Relaxed structures: monolayer GeS on Pt(100)

The learned potential PET-MAD placed the sheet on the contact. DFT then relaxed the sheet and the contact's outer planes.

The sheet on a slab of the contact (Ge18Pt95S18), relaxed in r2SCAN+rVV10:
131
Lattice="10.5975 4.6067 0 0 13.8201 0 0 0 26.9868" pbc="T T F"
Pt 0 0 7.06
Pt 2.231 1.697 7.06
Pt 4.462 3.394 7.06
Pt 0.558 3.879 7.06
Pt 6.693 5.092 7.06
Pt 2.789 5.577 7.06
Pt 8.924 6.789 7.06
Pt 5.02 7.274 7.06
Pt 1.115 7.759 7.06
Pt 7.251 8.971 7.06
Pt 3.347 9.456 7.06
Pt 9.482 10.668 7.06
Pt 5.578 11.153 7.06
Pt 1.673 11.638 7.06
Pt 7.809 12.85 7.06
Pt 3.904 13.335 7.06
Pt 10.04 14.547 7.06
Pt 6.135 15.032 7.06
Pt 8.366 16.73 7.06
Pt 0.279 1.94 8.967
Pt 6.414 3.152 8.967
Pt 2.51 3.637 8.967
Pt 8.645 4.849 8.967
Pt 4.741 5.334 8.967
Pt 0.837 5.819 8.967
Pt 6.972 7.031 8.967
Pt 3.068 7.516 8.967
Pt 9.203 8.729 8.967
Pt 5.299 9.213 8.967
Pt 1.394 9.698 8.967
Pt 7.53 10.911 8.967
Pt 3.625 11.396 8.967
Pt 9.761 12.608 8.967
Pt 5.857 13.093 8.967
Pt 1.952 13.578 8.967
Pt 8.088 14.79 8.967
Pt 4.183 15.275 8.967
Pt 10.319 16.487 8.967
Pt 0 0 10.911
Pt 2.231 1.697 10.911
Pt 4.462 3.394 10.911
Pt 0.558 3.879 10.911
Pt 6.693 5.092 10.911
Pt 2.789 5.577 10.911
Pt 8.924 6.789 10.911
Pt 5.02 7.274 10.911
Pt 1.115 7.759 10.911
Pt 7.251 8.971 10.911
Pt 3.347 9.456 10.911
Pt 9.482 10.668 10.911
Pt 5.578 11.153 10.911
Pt 1.673 11.638 10.911
Pt 7.809 12.85 10.911
Pt 3.904 13.335 10.911
Pt 10.04 14.547 10.911
Pt 6.135 15.032 10.911
Pt 8.366 16.73 10.911
Pt 0.279 1.94 12.874
Pt 6.414 3.152 12.874
Pt 2.51 3.637 12.874
Pt 8.645 4.849 12.874
Pt 4.741 5.334 12.874
Pt 0.837 5.819 12.874
Pt 6.972 7.031 12.874
Pt 3.068 7.516 12.874
Pt 9.203 8.729 12.874
Pt 5.299 9.213 12.874
Pt 1.394 9.698 12.874
Pt 7.53 10.911 12.874
Pt 3.625 11.396 12.874
Pt 9.761 12.608 12.874
Pt 5.857 13.093 12.874
Pt 1.952 13.578 12.874
Pt 8.088 14.79 12.874
Pt 4.183 15.275 12.874
Pt 10.319 16.487 12.874
Pt 9.515 10.733 14.716
Pt 2.111 1.65 14.805
Pt 5.122 7.3 14.834
Pt 3.364 9.44 14.801
Pt 5.471 11.117 14.838
Pt 0.018 0.055 14.935
Pt 0.482 3.807 14.864
Pt 6.802 5.118 14.914
Pt 2.788 5.565 14.925
Pt 3.804 13.246 14.916
Pt 10.034 14.577 14.906
Pt 6.095 14.994 14.92
Pt 8.428 16.831 14.874
Pt 4.33 3.311 14.997
Pt 7.359 9.026 15.011
Pt 1.706 11.637 14.962
Pt 9.008 6.814 15.146
Pt 7.693 12.751 15.068
Pt 1.154 7.949 15.463
Ge 6.928 7.078 16.397
Ge 3.358 7.405 16.367
Ge 10.384 16.539 16.377
S 5.647 4.103 16.68
Ge 3.276 1.936 16.82
S 1.499 4.672 16.761
Ge 10.548 10.952 16.821
Ge 6.71 11.25 16.844
S 8.654 13.931 16.794
S 4.844 14.106 16.816
Ge 7.21 16.079 16.764
Ge 3.074 10.797 16.856
Ge 10.138 5.914 17.1
S 8.382 9.714 17.209
S 1.364 9.257 17.47
S 4.977 9.703 17.79
S 1.528 14.293 17.908
S 8.48 4.811 18.172
S 3.388 6.827 18.649
S 6.755 7.172 18.782
S 10.448 16.083 18.764
S 3.433 2.81 18.993
S 6.76 12.111 19.047
Ge 5.388 4.147 19.12
S 10.255 7.476 19.061
S 10.353 11.488 19.078
Ge 8.724 13.452 19.134
S 6.877 15.942 19.087
Ge 1.529 4.326 19.211
S 3.195 11.815 19.17
Ge 4.833 13.528 19.262
Ge 8.345 8.816 19.462
Ge 1.665 8.25 19.551
Ge 4.952 8.419 19.706
Ge 1.329 13.079 19.879
Ge 8.79 17.249 19.969

The sheet on a slab of the contact (Ge18Pt114S18), relaxed in r2SCAN+rVV10:
150
Lattice="10.5975 4.6067 0 0 13.8201 0 0 0 28.978" pbc="T T F"
Pt 0.279 1.94 7.076
Pt 6.414 3.152 7.076
Pt 2.51 3.637 7.076
Pt 8.645 4.849 7.076
Pt 4.741 5.334 7.076
Pt 0.837 5.819 7.076
Pt 6.972 7.031 7.076
Pt 3.068 7.516 7.076
Pt 9.203 8.729 7.076
Pt 5.299 9.213 7.076
Pt 1.394 9.698 7.076
Pt 7.53 10.911 7.076
Pt 3.625 11.396 7.076
Pt 9.761 12.608 7.076
Pt 5.857 13.093 7.076
Pt 1.952 13.578 7.076
Pt 8.088 14.79 7.076
Pt 4.183 15.275 7.076
Pt 10.319 16.487 7.076
Pt 0 0 8.988
Pt 2.231 1.697 8.988
Pt 4.462 3.394 8.988
Pt 0.558 3.879 8.988
Pt 6.693 5.092 8.988
Pt 2.789 5.577 8.988
Pt 8.924 6.789 8.988
Pt 5.02 7.274 8.988
Pt 1.115 7.759 8.988
Pt 7.251 8.971 8.988
Pt 3.347 9.456 8.988
Pt 9.482 10.668 8.988
Pt 5.578 11.153 8.988
Pt 1.673 11.638 8.988
Pt 7.809 12.85 8.988
Pt 3.904 13.335 8.988
Pt 10.04 14.547 8.988
Pt 6.135 15.032 8.988
Pt 8.366 16.73 8.988
Pt 0.279 1.94 10.932
Pt 6.414 3.152 10.932
Pt 2.51 3.637 10.932
Pt 8.645 4.849 10.932
Pt 4.741 5.334 10.932
Pt 0.837 5.819 10.932
Pt 6.972 7.031 10.932
Pt 3.068 7.516 10.932
Pt 9.203 8.729 10.932
Pt 5.299 9.213 10.932
Pt 1.394 9.698 10.932
Pt 7.53 10.911 10.932
Pt 3.625 11.396 10.932
Pt 9.761 12.608 10.932
Pt 5.857 13.093 10.932
Pt 1.952 13.578 10.932
Pt 8.088 14.79 10.932
Pt 4.183 15.275 10.932
Pt 10.319 16.487 10.932
Pt 0 0 12.887
Pt 2.231 1.697 12.887
Pt 4.462 3.394 12.887
Pt 0.558 3.879 12.887
Pt 6.693 5.092 12.887
Pt 2.789 5.577 12.887
Pt 8.924 6.789 12.887
Pt 5.02 7.274 12.887
Pt 1.115 7.759 12.887
Pt 7.251 8.971 12.887
Pt 3.347 9.456 12.887
Pt 9.482 10.668 12.887
Pt 5.578 11.153 12.887
Pt 1.673 11.638 12.887
Pt 7.809 12.85 12.887
Pt 3.904 13.335 12.887
Pt 10.04 14.547 12.887
Pt 6.135 15.032 12.887
Pt 8.366 16.73 12.887
Pt 0.279 1.94 14.855
Pt 6.414 3.152 14.855
Pt 2.51 3.637 14.855
Pt 8.645 4.849 14.855
Pt 4.741 5.334 14.855
Pt 0.837 5.819 14.855
Pt 6.972 7.031 14.855
Pt 3.068 7.516 14.855
Pt 9.203 8.729 14.855
Pt 5.299 9.213 14.855
Pt 1.394 9.698 14.855
Pt 7.53 10.911 14.855
Pt 3.625 11.396 14.855
Pt 9.761 12.608 14.855
Pt 5.857 13.093 14.855
Pt 1.952 13.578 14.855
Pt 8.088 14.79 14.855
Pt 4.183 15.275 14.855
Pt 10.319 16.487 14.855
Pt 9.511 10.739 16.699
Pt 2.113 1.655 16.788
Pt 0.481 3.808 16.843
Pt 5.122 7.294 16.811
Pt 3.37 9.442 16.787
Pt 5.47 11.12 16.819
Pt 0.023 0.056 16.918
Pt 6.803 5.113 16.898
Pt 2.788 5.562 16.914
Pt 1.714 11.638 16.948
Pt 3.804 13.252 16.893
Pt 10.039 14.576 16.897
Pt 6.098 14.994 16.907
Pt 8.431 16.827 16.856
Pt 4.333 3.317 16.979
Pt 7.362 9.029 17
Pt 7.695 12.755 17.045
Pt 9.008 6.814 17.12
Pt 1.16 7.942 17.419
Ge 3.362 7.411 18.346
Ge 6.927 7.076 18.372
Ge 10.389 16.542 18.354
S 5.651 4.099 18.662
S 1.505 4.668 18.735
Ge 7.215 16.081 18.749
Ge 3.277 1.941 18.801
Ge 3.068 10.79 18.843
Ge 10.562 10.953 18.792
Ge 6.703 11.268 18.824
S 8.662 13.93 18.766
S 4.839 14.107 18.792
Ge 10.135 5.912 19.073
S 8.367 9.724 19.168
S 1.369 9.242 19.452
S 4.975 9.711 19.778
S 1.53 14.304 19.89
S 8.481 4.816 20.161
S 3.392 6.821 20.625
S 10.457 16.087 20.728
S 6.754 7.174 20.753
S 3.439 2.813 20.977
S 10.254 7.49 21.029
S 10.352 11.476 21.049
S 6.771 12.123 21.027
Ge 5.395 4.146 21.106
S 3.202 11.827 21.15
Ge 8.745 13.452 21.108
S 6.884 15.939 21.072
Ge 1.535 4.331 21.191
Ge 4.846 13.54 21.247
Ge 8.341 8.823 21.424
Ge 1.667 8.237 21.532
Ge 4.952 8.417 21.685
Ge 1.332 13.087 21.856
Ge 8.802 17.245 21.946
